Relaxed surfaces of RhTi3Mn2 (P-3m1)

Miller indices refer to the conventional cell with roughly a = 4.3 Å, c = 5.2 Å. A slab's termination, or an adsorbate's site, needn't be the most stable one. Unless it was free, the lattice is the bulk crystal's, which may come from another functional.

A (11-20) slab (8 Mn, 4 Rh and 12 Ti atoms, net moment 9.2 μB), relaxed in RPBE:
24
Lattice="5.2827 0 0 0 7.4482 0 0 0 21.1503" pbc="T T F"
Ti 0.911 2.458 7.265
Ti 4.371 4.99 7.265
Ti 2.641 0 7.359
Mn 3.472 2.528 7.369
Mn 1.811 4.92 7.369
Rh 0 0 7.453
Ti 4.357 1.234 9.498
Mn 1.808 1.259 9.453
Rh 0 3.724 9.477
Ti 2.641 3.724 9.54
Ti 0.926 6.214 9.498
Mn 3.475 6.189 9.453
Ti 2.641 0 11.61
Rh 0 0 11.673
Ti 0.926 2.49 11.652
Mn 3.475 2.465 11.697
Mn 1.808 4.984 11.697
Ti 4.357 4.958 11.652
Rh 0 3.724 13.697
Mn 1.811 1.196 13.781
Ti 2.641 3.724 13.791
Mn 3.472 6.252 13.781
Ti 4.371 1.266 13.886
Ti 0.911 6.182 13.886

A (11-20) slab with O added as an adsorbate (16 Mn, 1 O, 8 Rh and 24 Ti atoms, net moment 18.8 μB), relaxed in RPBE with the first 24 atoms held:
49
Lattice="5.2827 7.4482 0 -5.2827 7.4482 0 0 0 21.1503" pbc="T T F"
Ti 0.911 2.458 6.015
Ti -0.911 4.99 6.015
Ti 0.911 9.906 6.015
Ti -0.911 12.439 6.015
Mn -3.472 4.92 6.119
Mn 1.811 4.92 6.119
Ti -2.641 7.448 6.109
Ti 2.641 7.448 6.109
Mn -1.811 9.976 6.119
Mn 3.472 9.976 6.119
Rh 0 0 6.203
Rh 0 7.448 6.203
Rh 0 3.724 8.227
Ti -4.357 6.214 8.248
Mn -1.808 6.189 8.203
Ti 0.926 6.214 8.248
Mn 3.475 6.189 8.203
Mn -3.475 8.708 8.203
Ti -0.926 8.683 8.248
Mn 1.808 8.708 8.203
Ti 4.357 8.683 8.248
Rh 0 11.172 8.227
Ti -2.641 3.724 8.29
Ti 2.641 3.724 8.29
Rh 0.003 0.005 10.424
Ti 0.925 2.485 10.408
Mn -3.462 4.985 10.448
Ti -0.924 4.951 10.388
Mn 1.812 4.985 10.436
Ti -2.641 7.446 10.368
Rh 0.002 7.451 10.418
Ti 2.646 7.466 10.359
Ti 0.923 9.944 10.412
Mn 3.463 9.917 10.442
Ti -0.917 12.413 10.408
Mn -1.809 9.907 10.46
Rh -0.005 3.746 12.427
Mn -1.775 6.238 12.511
Mn 3.402 6.242 12.488
Mn -3.348 8.72 12.547
Ti -2.638 11.175 12.547
Rh 0.005 11.202 12.459
Ti 2.638 11.168 12.536
Ti 0.892 6.19 12.628
Mn 1.824 8.626 12.554
Ti -0.888 8.725 12.641
Ti -0.806 1.282 12.717
Ti -4.377 6.228 12.724
O -4.669 7.867 13.698

A (11-20) slab with O added as an adsorbate (16 Mn, 1 O, 8 Rh and 24 Ti atoms, net moment 18.8 μB), relaxed in RPBE with the first 24 atoms held:
49
Lattice="5.2827 7.4482 0 -5.2827 7.4482 0 0 0 21.1503" pbc="T T F"
Ti 0.911 2.458 6.015
Ti -0.911 4.99 6.015
Ti 0.911 9.906 6.015
Ti -0.911 12.439 6.015
Mn -3.472 4.92 6.119
Mn 1.811 4.92 6.119
Ti -2.641 7.448 6.109
Ti 2.641 7.448 6.109
Mn -1.811 9.976 6.119
Mn 3.472 9.976 6.119
Rh 0 0 6.203
Rh 0 7.448 6.203
Rh 0 3.724 8.227
Ti -4.357 6.214 8.248
Mn -1.808 6.189 8.203
Ti 0.926 6.214 8.248
Mn 3.475 6.189 8.203
Mn -3.475 8.708 8.203
Ti -0.926 8.683 8.248
Mn 1.808 8.708 8.203
Ti 4.357 8.683 8.248
Rh 0 11.172 8.227
Ti -2.641 3.724 8.29
Ti 2.641 3.724 8.29
Rh 0 0.006 10.43
Ti 0.947 2.502 10.41
Mn -3.471 4.986 10.435
Ti -0.922 4.98 10.397
Mn 1.817 4.991 10.444
Rh 0.001 7.447 10.427
Ti 2.639 7.447 10.369
Ti -2.643 7.453 10.354
Mn -1.809 9.908 10.442
Ti 0.916 9.941 10.391
Mn 3.471 9.916 10.431
Ti -0.935 12.405 10.413
Rh -0.051 3.724 12.403
Rh 0.021 11.17 12.432
Ti -2.644 3.736 12.52
Mn -1.821 6.268 12.538
Mn -3.45 8.666 12.533
Mn 1.826 8.679 12.507
Ti -0.883 1.297 12.63
Ti 2.671 3.811 12.648
Ti -4.348 6.188 12.631
Mn 3.631 6.356 12.569
Ti -0.919 8.718 12.617
Ti 0.948 6.169 12.71
O 2.403 5.417 13.711

A (11-20) slab (16 Mn, 8 Rh and 24 Ti atoms, net moment 18.3 μB), relaxed in RPBE with the first 24 atoms held:
48
Lattice="5.2827 7.4482 0 -5.2827 7.4482 0 0 0 21.1503" pbc="T T F"
Ti 0.911 2.458 6.015
Ti -0.911 4.99 6.015
Ti 0.911 9.906 6.015
Ti -0.911 12.439 6.015
Mn -3.472 4.92 6.119
Mn 1.811 4.92 6.119
Ti -2.641 7.448 6.109
Ti 2.641 7.448 6.109
Mn -1.811 9.976 6.119
Mn 3.472 9.976 6.119
Rh 0 0 6.203
Rh 0 7.448 6.203
Rh 0 3.724 8.227
Ti -4.357 6.214 8.248
Mn -1.808 6.189 8.203
Ti 0.926 6.214 8.248
Mn 3.475 6.189 8.203
Mn -3.475 8.708 8.203
Ti -0.926 8.683 8.248
Mn 1.808 8.708 8.203
Ti 4.357 8.683 8.248
Rh 0 11.172 8.227
Ti -2.641 3.724 8.29
Ti 2.641 3.724 8.29
Ti 0.928 2.491 10.401
Mn -3.474 4.985 10.448
Ti -0.925 4.957 10.4
Mn 1.81 4.984 10.448
Ti -2.64 7.448 10.359
Rh 0 7.449 10.422
Ti 2.64 7.448 10.361
Rh 5.282 7.447 10.421
Mn -1.81 9.91 10.448
Ti 0.923 9.939 10.404
Mn 3.474 9.912 10.448
Ti -0.926 12.405 10.405
Rh 0 3.725 12.449
Ti -2.641 3.726 12.54
Mn -1.803 6.246 12.53
Mn 3.472 6.253 12.533
Mn 1.807 8.642 12.537
Mn -3.476 8.651 12.527
Ti -2.643 11.169 12.544
Rh -0.001 11.171 12.451
Ti -4.367 6.185 12.635
Ti 0.904 6.179 12.635
Ti -0.915 8.71 12.636
Ti 4.381 8.716 12.634
